Relaxed point defects in La3Cu3As4 (I-43d)

Each is one defect in a periodic cell, named by the atoms that it adds and removes. Nearby atoms may have rearranged, and its site needn't be the most stable one. Unless it was free, the lattice is the bulk crystal's, which may come from another functional.

One Cu vacancy (As64Cu47La48, charge -1), relaxed in r2SCAN:
159
Lattice="9.4392 9.4392 -9.4392 9.4392 9.4392 9.4392 9.4392 -9.4392 -9.4392" pbc="T T T"
Cu 17.698 -0.001 -16.521
As 15.812 1.653 -15.809
La 18.873 2.362 -15.33
La 16.526 -1.197 -14.155
Cu 16.515 3.547 -14.154
As 13.477 -0.701 -13.437
As 14.868 5.429 -13.445
La 14.162 2.355 -12.969
As 17.233 1.658 -12.498
As 20.532 3.072 -12.504
Cu 12.978 -4.721 -11.795
Cu 15.358 -0.003 -11.796
Cu 12.977 4.713 -11.801
La 17.716 4.726 -11.787
Cu 22.418 4.724 -11.8
As 11.091 -3.072 -11.084
As 20.529 6.374 -11.084
As 17.23 7.781 -11.058
La 14.164 -2.361 -10.625
Cu 18.889 2.365 -10.605
La 14.159 7.067 -10.602
La 23.602 7.082 -10.632
As 13.456 0.704 -10.146
As 14.866 4.004 -10.15
La 11.795 -5.894 -9.436
Cu 11.802 -1.184 -9.432
La 16.527 1.19 -9.434
La 11.794 3.536 -9.441
La 21.23 3.569 -9.429
Cu 16.54 5.888 -9.423
Cu 21.237 8.244 -9.438
Cu 11.795 8.256 -9.444
As 10.144 0.708 -8.729
As 18.177 4.048 -8.711
La 9.431 -2.356 -8.263
Cu 14.155 2.35 -8.262
La 9.432 7.073 -8.269
La 18.809 7.258 -8.135
As 12.501 -3.066 -7.785
As 15.816 -1.651 -7.788
As 12.48 6.357 -7.78
As 21.925 6.391 -7.786
As 15.741 7.727 -7.808
As 25.251 7.785 -7.79
Cu 10.603 -4.718 -7.077
Cu 8.25 0 -7.081
La 12.986 -0.002 -7.08
Cu 17.707 0.001 -7.08
Cu 10.601 4.712 -7.083
La 15.299 4.716 -7.081
Cu 20.027 4.796 -7.096
La 12.968 9.438 -7.08
La 22.441 9.439 -7.08
As 12.481 -6.359 -6.378
As 15.815 1.648 -6.37
As 12.501 3.064 -6.372
As 21.943 3.085 -6.372
As 15.742 11.149 -6.353
As 21.925 12.486 -6.373
La 18.807 11.618 -6.028
Cu 14.154 -2.354 -5.893
La 9.431 2.352 -5.892
La 18.886 2.381 -5.914
Cu 14.158 7.081 -5.882
Cu 23.601 7.076 -5.895
As 8.72 -4.004 -5.426
As 10.142 -0.709 -5.428
As 8.723 5.416 -5.422
As 18.167 5.457 -5.423
As 10.146 8.729 -5.426
As 19.656 8.711 -5.367
La 16.589 8.379 -4.899
La 11.793 -3.54 -4.718
La 7.073 -1.17 -4.698
La 16.527 -1.193 -4.725
Cu 11.804 1.183 -4.728
Cu 7.069 3.528 -4.715
Cu 16.518 3.551 -4.732
La 11.794 5.89 -4.723
La 21.238 5.92 -4.71
Cu 11.797 10.62 -4.717
Cu 21.237 10.633 -4.721
Cu 16.539 12.989 -4.738
As 14.868 -4.005 -4.008
As 4.016 -0.707 -3.993
As 13.456 -0.706 -4.012
As 5.429 5.423 -4.006
As 14.869 5.434 -4.016
As 13.469 8.733 -4.03
La 14.16 11.808 -3.559
Cu 9.439 -2.35 -3.527
La 4.728 2.349 -3.504
La 14.165 2.361 -3.535
Cu 9.443 7.071 -3.529
Cu 18.858 7.095 -3.529
As 17.237 1.655 -3.078
As 11.091 3.07 -3.076
As 20.532 3.071 -3.071
As 17.23 11.094 -3.101
As 20.53 12.502 -3.076
As 7.783 1.631 -3.031
La 10.647 0.003 -2.362
Cu 15.358 0.002 -2.365
La 8.251 4.704 -2.351
Cu 12.979 4.721 -2.366
La 17.694 4.732 -2.37
La 10.62 9.441 -2.357
Cu 15.374 9.422 -2.438
La 20.085 9.436 -2.357
La 17.717 14.148 -2.373
Cu 5.932 0.015 -2.283
As 17.223 7.807 -1.687
As 20.53 15.803 -1.655
As 11.091 6.364 -1.648
As 7.798 7.783 -1.641
Cu 9.417 2.343 -1.187
Cu 18.883 2.365 -1.187
La 14.168 7.089 -1.215
Cu 18.878 11.788 -1.189
As 4.031 0.703 -0.688
As 13.477 0.698 -0.722
As 5.428 4.006 -0.704
As 14.866 4.016 -0.712
As 13.455 10.144 -0.726
As 14.866 13.449 -0.714
La 16.526 1.195 -0.005
La 11.799 3.517 -0.011
Cu 7.079 5.889 0.009
Cu 16.511 5.909 -0.008
Cu 11.806 8.25 -0.001
La 16.512 10.608 -0.022
Cu 16.515 15.329 -0.009
La 7.15 1.054 0.181
As 10.217 0.727 0.649
As 0.709 0.707 0.706
As 8.726 3.979 0.705
As 18.163 4.02 0.703
As 10.153 10.144 0.713
As 18.159 13.44 0.706
Cu 4.72 2.358 1.166
Cu 14.161 2.362 1.178
La 9.446 7.057 1.195
Cu 14.151 11.798 1.172
As 12.502 6.354 1.653
As 15.807 7.792 1.653
Cu 10.586 4.641 2.376
La 5.863 4.722 2.362
La 15.327 4.722 2.356
La 12.986 9.438 2.36
La 15.327 14.156 2.362
As 15.805 11.085 3.066
Cu 14.153 7.079 3.551
As 8.736 5.389 3.99
As 10.151 8.733 4.007
La 11.791 5.868 4.709
Cu 11.807 10.627 4.72
Cu 9.448 7.071 5.89
La 10.62 9.435 7.076
As 7.795 7.779 7.779
